Relaxed structures from a DFT study of an O vacancy near the interface of amorphous HfO2 on amorphous InGaZn4O7

They can include metastable forms and reference structures, such as a clean host or a free molecule. Learned potentials proposed many of the starting structures, and made any amorphous part.

A periodic cell (Ga22Hf80In22O313Zn88), relaxed in HSE06:
525
Lattice="11 11 0 -11 11 0 0 0 26.5684" pbc="T T T"
O 4.463 8.599 0.09
O -6.669 8.67 0.12
O 2.958 6.503 0.638
O -0.005 7.182 0.571
Zn -0.746 12.719 0.561
In 2.552 13.747 0.589
O 2.936 17.498 0.612
O -0.069 18.083 0.556
O 6.837 9.013 0.844
O -1.459 9.436 0.797
In 1.437 2.54 0.86
O -4.303 8.986 0.93
O -1.291 20.508 0.888
Zn 0.153 21.806 1.04
Zn -3.674 7.128 1.115
O 2 9.984 1.136
Zn -3.646 18.112 1.088
O -4.858 5.536 1.302
Zn 5.913 12.733 1.313
O 1.51 15.383 1.317
O -4.839 16.589 1.291
Zn -8.184 8.381 1.419
Zn 2.942 8.352 1.407
O 1.296 4.506 1.461
O 5.142 10.946 1.534
O -5.918 10.998 1.516
Zn -5.224 12.828 1.462
O -9.183 9.968 1.551
In -3.046 10.525 1.61
In 8.005 10.543 1.574
Zn 4.415 17.082 1.943
O -0.164 1.592 2.015
Zn 4.386 5.945 1.953
Zn -0.876 8.05 2.14
Zn 3.297 11.034 2.187
Zn -7.73 11.072 2.213
Zn -0.826 18.931 2.183
Zn 5.591 9.141 2.445
O 7.794 12.42 2.356
O 5.331 14.178 2.442
Zn -5.518 9.169 2.518
O 2.57 12.849 2.478
O -8.421 12.88 2.494
O -5.794 14.386 2.476
O -3.499 12.389 2.566
Ga -1.871 13.317 2.592
O -2.146 4.099 2.679
Zn -4.136 4.327 2.675
O -2.251 15.101 2.724
Zn -4.194 15.388 2.723
Ga -1.711 2.352 2.786
O -2.566 7.218 2.778
O 4.277 7.822 2.82
O -2.571 18.253 2.77
O -6.822 7.821 2.869
Zn 1.512 16.158 3.079
Zn 1.457 5.182 3.216
O 3.418 5.482 3.646
O -3.959 9.88 3.571
O 7.053 9.936 3.555
Zn 0.972 12.95 3.644
O 3.492 16.407 3.577
O 0.148 17.465 3.619
Zn 0.963 1.853 3.729
O 0.097 6.444 3.73
In -7.317 14.232 3.776
In 3.774 14.227 3.763
O -0.722 9.127 3.905
O -0.731 20.14 3.927
O -6.983 10.608 4.04
O 3.95 10.584 4.008
In -1.969 5.672 4.107
In -2.008 16.697 4.101
O -0.922 12.853 4.25
Zn -5.134 11.29 4.314
Zn -2.808 8.591 4.378
Zn 8.226 8.676 4.434
Zn 5.773 11.209 4.36
O 1.749 14.576 4.38
O -1.033 1.86 4.511
O 1.697 3.542 4.456
Ga 3.679 7.136 4.514
O -3.958 4.861 4.582
O 2.192 8.351 4.581
Zn -0.826 10.919 4.639
O -3.988 15.932 4.626
Ga 3.607 18.033 4.601
O 2.192 19.356 4.601
Zn 10.17 10.919 4.729
Ga 0.403 7.908 4.785
Ga 0.418 18.908 4.757
O -5.972 13.119 5.008
O 5.041 13.087 5.015
O -9.718 11.296 5.099
O 1.281 11.323 5.066
Ga -8.241 10.032 5.174
Ga 2.715 10.04 5.19
Zn -4.626 14.392 5.516
Zn 6.409 14.354 5.532
O -2.747 7.161 5.669
O -5.959 7.39 5.691
O 5.035 7.428 5.697
O -2.729 18.187 5.666
Zn 1.03 15.713 5.841
O -0.971 15.947 5.807
Zn 0.985 4.68 5.936
O -1.015 4.924 5.875
Zn -1.411 14.029 5.978
Zn -1.43 3.025 6.123
Zn -4.5 6.139 6.053
O 8.897 10.403 6.099
O -2.035 10.498 6.085
Zn -4.507 17.171 6.105
O 2.39 17.081 6.205
O -4.968 10.855 6.34
O 2.264 6.045 6.417
O 6.013 10.869 6.356
O 0.043 7.934 6.578
Ga 1.199 12.34 6.632
O 0.087 18.901 6.563
Ga 1.201 1.331 6.658
Zn -6.308 12.293 6.727
O -3.188 13.42 6.652
O 7.773 13.406 6.742
Zn -5.65 8.976 6.789
Zn 5.337 9.014 6.774
Zn 4.676 12.319 6.761
O 0.457 2.963 6.945
O -7.704 9.495 6.894
O 3.324 9.575 6.883
Ga -3.306 11.52 6.914
Ga 7.687 11.5 6.936
O 0.45 13.981 6.851
O -5.653 15.532 6.918
O 5.359 15.503 6.89
In -1.558 6.552 7.319
Zn -0.835 9.577 7.346
In -1.545 17.551 7.304
Zn -0.81 20.547 7.335
O -8.122 12.117 7.389
O 2.858 12.174 7.408
Zn 3.675 5.284 7.505
Zn 3.708 16.318 7.463
Zn 2.025 18.675 7.527
O 0.122 0.271 7.71
Zn 1.882 7.555 7.659
O 0.184 11.262 7.724
O -3.376 5.526 8.006
O -3.375 16.536 7.997
O -4.715 8.347 8.407
O 6.327 8.353 8.365
In -4.437 14.682 8.448
Ga -8.315 10.45 8.485
Ga 2.659 10.458 8.47
O -5.735 13.018 8.474
O 5.24 13.038 8.503
In 6.558 14.69 8.459
Zn 0.652 3.885 8.733
O -0.303 5.585 8.722
O -1.62 8.409 8.743
O -3.295 11.265 8.726
O 7.69 11.258 8.745
Zn 0.634 14.884 8.663
O -0.334 16.564 8.715
O -1.63 19.387 8.72
O 3.497 17.876 8.768
O 2.615 4.129 8.933
O 3.499 6.884 8.9
O 1.481 9.063 8.861
O 2.593 15.158 8.906
O 1.474 20.081 8.851
Zn -7.656 13.343 9.199
Zn 3.317 13.366 9.207
Ga 0.259 0.915 9.441
Ga 0.27 11.924 9.444
Zn 4.623 8.356 9.487
In -4.255 6.505 9.608
Zn -6.424 8.308 9.649
O -6.796 10.244 9.627
O 4.195 10.257 9.601
Zn -5.238 11.524 9.593
Zn 5.74 11.542 9.604
In -4.252 17.466 9.626
O -0.31 2.581 9.816
In -3.293 9.357 9.815
In 7.683 9.351 9.799
O -8.939 11.783 9.811
O 2.065 11.767 9.836
O -0.287 13.597 9.793
O -5.624 15.893 10.049
O 5.36 15.938 10.063
In -0.11 19.925 10.228
In -0.074 8.951 10.288
O -0.873 10.903 10.393
O 10.123 10.866 10.373
Zn -2.71 12.353 10.422
Zn 8.249 12.356 10.438
O -3.606 14.124 10.402
O 7.347 14.125 10.418
In 3.301 16.55 10.426
In 3.324 5.494 10.471
Ga -0.709 5.931 10.457
Ga -0.718 16.913 10.452
O -2.553 6.123 10.86
O 6.061 7.984 10.867
O -4.777 8.051 10.919
O -2.558 17.109 10.884
O 0.537 7.135 11.049
O -6.905 13.095 11.034
O -4.065 11.013 11.087
O 6.893 10.991 11.087
O 4.053 13.128 11.053
O 0.49 18.149 11.061
Zn -5.403 14.335 11.375
Zn 5.551 14.375 11.388
O -2.011 8.886 11.491
In -7.643 11.012 11.54
In 3.337 10.992 11.54
O -2.079 19.87 11.47
Zn -2.567 4.279 11.612
O -7.261 7.319 11.586
Zn -2.551 15.265 11.645
O -0.567 4.559 11.699
O -0.532 15.561 11.708
Zn -0.23 2.628 11.773
Zn -0.23 13.624 11.757
O 1.603 9.817 11.94
O -9.394 9.907 11.974
O 2.311 4.599 12.084
O 3.715 6.901 12.097
Zn 2.026 19.04 12.109
Zn 2.05 7.958 12.164
Zn 9.457 10.612 12.232
O 2.42 15.72 12.158
Zn -1.548 10.629 12.267
O -1.901 12.608 12.311
O 9.084 12.589 12.286
Zn -8.235 13.679 12.413
Zn 2.742 13.709 12.405
Zn -2.719 7.406 12.51
Zn -2.678 18.389 12.548
Ga 5.171 7.944 12.59
Ga -5.827 8.016 12.58
O 4.716 9.731 12.577
O -6.236 9.821 12.631
Zn 6.371 10.781 12.942
O 1.026 1.87 12.988
Zn -4.56 10.817 12.952
O 1.032 12.853 12.961
Zn 0.564 5.439 13.068
Zn 0.583 16.476 13.077
O -5.835 15.019 13.17
O 5.135 14.998 13.221
O -4.472 7.026 13.403
O 6.564 7.032 13.422
O -2.827 4.088 13.531
O 3.751 11.926 13.462
O -7.284 12 13.457
Zn 3.501 5.131 13.612
O -2.796 15.112 13.568
Zn 1.059 10.846 13.697
Zn -9.939 10.89 13.712
O 1.47 18.148 13.727
O 1.38 7.115 13.769
O -4.429 12.639 13.799
O 6.538 12.606 13.803
Ga 8.263 13.262 13.849
Zn 3.468 15.97 13.837
Zn -4.505 5.097 13.946
O -1.479 6.658 13.86
O -0.794 9.967 13.919
Ga -2.698 13.283 13.888
O -1.413 17.668 13.876
O -0.784 20.97 13.875
Zn -4.491 16.094 13.981
Zn -0.277 8.094 14.349
O -3.802 9.587 14.291
O 7.174 9.595 14.292
Zn -0.214 19.128 14.31
O 2.971 3.236 14.429
O 2.922 14.133 14.426
O -0.071 4.262 14.626
O -6.494 8.142 14.631
Zn 4.08 10.247 14.608
Zn -6.918 10.298 14.589
O -0.058 15.283 14.634
O 4.533 8.197 14.715
Hf 4.804 13.205 14.713
Hf -6.176 13.264 14.676
O -8.783 9.749 14.928
O 2.195 9.705 14.882
Hf 1.153 2.708 14.99
Hf 1.083 13.653 15.004
O 9.289 12.511 15.174
O -1.649 12.57 15.217
Hf -1.748 5.241 15.307
O 3.122 5.764 15.431
Hf 2.575 7.71 15.407
Hf -2.235 10.289 15.428
Hf 8.755 10.325 15.378
Hf -1.705 16.272 15.354
Hf 2.596 18.715 15.414
Hf -4.468 7.84 15.514
Hf 6.514 7.855 15.532
O -3.759 5.876 15.595
O 0.96 11.806 15.577
O -10.022 11.875 15.61
O 3.05 16.742 15.556
O -3.72 16.911 15.619
O -6.225 11.707 16.004
O 4.778 11.664 16.038
O -5.869 14.788 16.043
O -2.53 8.328 16.128
O 5.03 14.743 16.094
O 0.651 18.925 16.124
O -2.518 19.351 16.118
O -2.837 3.741 16.21
O 0.648 7.933 16.157
O -2.796 14.785 16.248
O -3.454 11.474 16.541
O 7.555 11.432 16.583
O -0.723 20.996 16.612
O -0.758 9.955 16.716
O 1.837 3.319 16.825
O 1.788 14.289 16.814
Hf 1.306 10.23 16.878
Hf -9.672 10.277 16.871
O -5.594 6.575 17.026
O 5.384 6.566 17.024
O -5.151 9.115 16.964
O 5.879 9.093 17.024
Hf 3.388 4.638 17.108
O -1.223 5.996 17.063
O -1.167 17.029 17.142
O -8.081 8.724 17.194
O 2.922 8.764 17.161
Hf -2.272 13.084 17.239
Hf 8.738 13.069 17.208
Hf 3.355 15.59 17.235
Hf -4.411 4.701 17.381
Hf -4.404 15.732 17.379
Hf -0.89 19.042 17.448
Hf -0.847 7.957 17.535
Hf 5.851 11.05 17.688
Hf -5.158 11.076 17.652
O -0.758 3.49 18.038
O 1.932 11.683 18.039
O -9.059 11.697 18.092
O -0.764 14.502 18.097
Hf -6.491 7.92 18.192
Hf 4.457 7.922 18.191
O -0.863 1.016 18.311
O 2.948 6.224 18.293
O -0.858 12.021 18.289
O 7.233 13.818 18.315
O -3.754 13.894 18.345
O 3.022 17.212 18.436
Hf 0.9 2.302 18.517
Hf 0.894 13.264 18.515
O -6.129 15.266 18.498
O 4.901 15.252 18.565
O 0.377 20.342 18.624
O -3.31 5.772 18.725
O 0.438 9.279 18.686
O -3.309 16.843 18.763
O -2.23 8.642 18.947
O -2.221 19.656 18.927
O -6.257 9.885 18.958
O 4.735 9.864 18.988
O -3.535 11.305 19.001
O 7.47 11.255 19.048
O 2.29 3.805 19.234
Hf -1.43 5.092 19.168
O 0.15 6.651 19.173
O -5.923 12.503 19.207
O 5.063 12.477 19.249
O 2.345 14.766 19.201
Hf -1.435 16.098 19.207
O 0.324 17.808 19.381
Hf -1.678 10.601 19.562
Hf 9.341 10.606 19.588
O 5.624 7.396 19.823
O -5.355 7.444 19.871
Hf 1.804 5.702 20.046
Hf -6.843 14.242 20.09
Hf 4.194 14.211 20.163
Hf 1.861 16.629 20.153
Hf -3.324 7.692 20.346
Hf -3.817 13.002 20.315
Hf 7.219 12.985 20.304
Hf -3.344 18.64 20.251
O -2.341 3.592 20.367
O -2.366 14.659 20.43
Hf 1.063 19.725 20.378
O 0.62 1.983 20.521
O 2.748 7.605 20.545
Hf 1.159 8.944 20.514
O 2.401 10.501 20.492
O 0.634 12.949 20.5
O -8.591 10.257 20.595
Hf -6.637 10.975 20.553
Hf 4.382 10.969 20.589
O -0.06 4.661 20.765
O -2.046 12.159 20.817
O -0.062 15.636 20.758
O 2.712 18.508 20.77
O 8.973 12.108 20.878
O -2.002 17.398 20.928
O -2.061 6.35 20.975
O -0.212 10.403 21.014
O -0.13 21.304 21.043
O -5.128 14.424 21.117
O 5.936 14.419 21.114
O 3.554 5.043 21.155
O -7.693 12.653 21.165
O -2.681 9.542 21.3
O 8.35 9.498 21.301
O 3.493 15.844 21.312
O -4.847 11.534 21.436
O 3.447 12.649 21.406
O 6.197 11.512 21.451
Hf -0.984 2.743 21.577
Hf 4.674 7.365 21.647
Hf -0.964 13.722 21.555
Hf -6.293 7.403 21.725
Hf -9.435 11.683 21.822
O 4.731 9.425 21.89
O -6.244 9.46 21.883
Hf 1.591 11.775 21.945
O 6.714 7.936 22.123
O -0.145 7.984 22.065
O -0.033 18.927 22.072
O -4.266 7.985 22.21
O 1.393 6.026 22.303
O 1.377 16.83 22.384
Hf -0.751 5.903 22.47
Hf -0.798 16.879 22.467
O 5.699 5.876 22.644
O 1.538 9.668 22.64
O -5.254 5.9 22.666
Hf -4.374 10.046 22.719
Hf 6.667 9.986 22.653
O -3.189 13.514 22.724
O 7.868 13.566 22.726
O 1.573 13.994 22.741
O -0.157 1.176 22.949
Hf -1.064 9.906 22.867
Hf -1.081 20.838 22.869
O 1.773 3.341 23.018
O -9.492 9.724 23.023
O -0.238 12.121 22.967
Hf -4.477 15.066 22.968
Hf 6.508 15.083 22.986
Hf 2.981 4.78 23.127
O -0.684 3.945 23.207
O -0.749 14.896 23.243
Hf 2.772 15.447 23.238
O 3.517 7.262 23.33
O -7.393 7.473 23.406
O -2.744 16.498 23.404
O -2.737 5.463 23.539
Hf 1.484 7.834 23.471
Hf 1.566 18.66 23.458
O -2.699 10.91 23.584
O 8.29 10.862 23.59
O 4.596 14.44 23.552
O -6.378 14.513 23.64
O -8.658 12.003 23.75
O -2.159 19.258 23.776
O -2.169 8.359 23.869
O 2.199 11.836 24.017
Hf -3.9 18.08 24.081
Hf -3.871 7.106 24.157
O 5.702 11.615 24.206
O -5.238 11.628 24.252
Hf 0.553 2.516 24.477
O -0.018 6.772 24.507
O -4.936 8.922 24.531
O 6.103 8.918 24.466
Hf 0.49 13.457 24.481
O -0.064 17.72 24.481
Hf 7.778 12.537 24.604
Hf 4.026 12.725 24.581
Hf -3.307 12.499 24.659
O -0.059 9.709 24.764
Hf -6.977 12.912 24.843
O 2.407 16.805 24.775
O -0.287 20.715 24.79
Zn -1.875 4.176 24.896
O 2.483 5.668 24.896
Zn -1.9 15.259 24.908
Hf -9.201 10.448 24.985
O 6.993 14.495 25.014
O -3.758 14.594 25.002
O -1.484 2.171 25.123
O 2.402 14.221 25.083
O 5.601 6.125 25.224
O 2.247 8.513 25.233
O -5.426 6.149 25.273
O -1.433 12.935 25.307
O 2.064 19.432 25.29
Hf 3.903 7.159 25.433
Hf -7.098 7.223 25.456
O 2.388 2.887 25.62
Hf -1.152 19.095 25.642
O -0.012 4.131 25.745
Hf -1.177 8.187 25.717
Hf 1.778 10.446 25.721
O -7.356 11.038 25.706
O -0.107 15.147 25.718
O 3.72 11.093 25.837
O -2.795 6.99 25.941
O -2.806 17.976 25.889
O 0.796 0.899 26.043
Hf 5.581 10.176 26.049
Hf -5.461 10.212 26.09
O 1.008 12.349 26.338
O -5.877 13.612 26.336
Zn -5.085 15.412 26.264
Zn 5.782 15.407 26.255
Hf 1.065 16.651 26.336
Hf 1.073 5.682 26.391
O -3.743 11.444 26.377
O 7.157 11.571 26.38
O 4.59 13.652 26.398
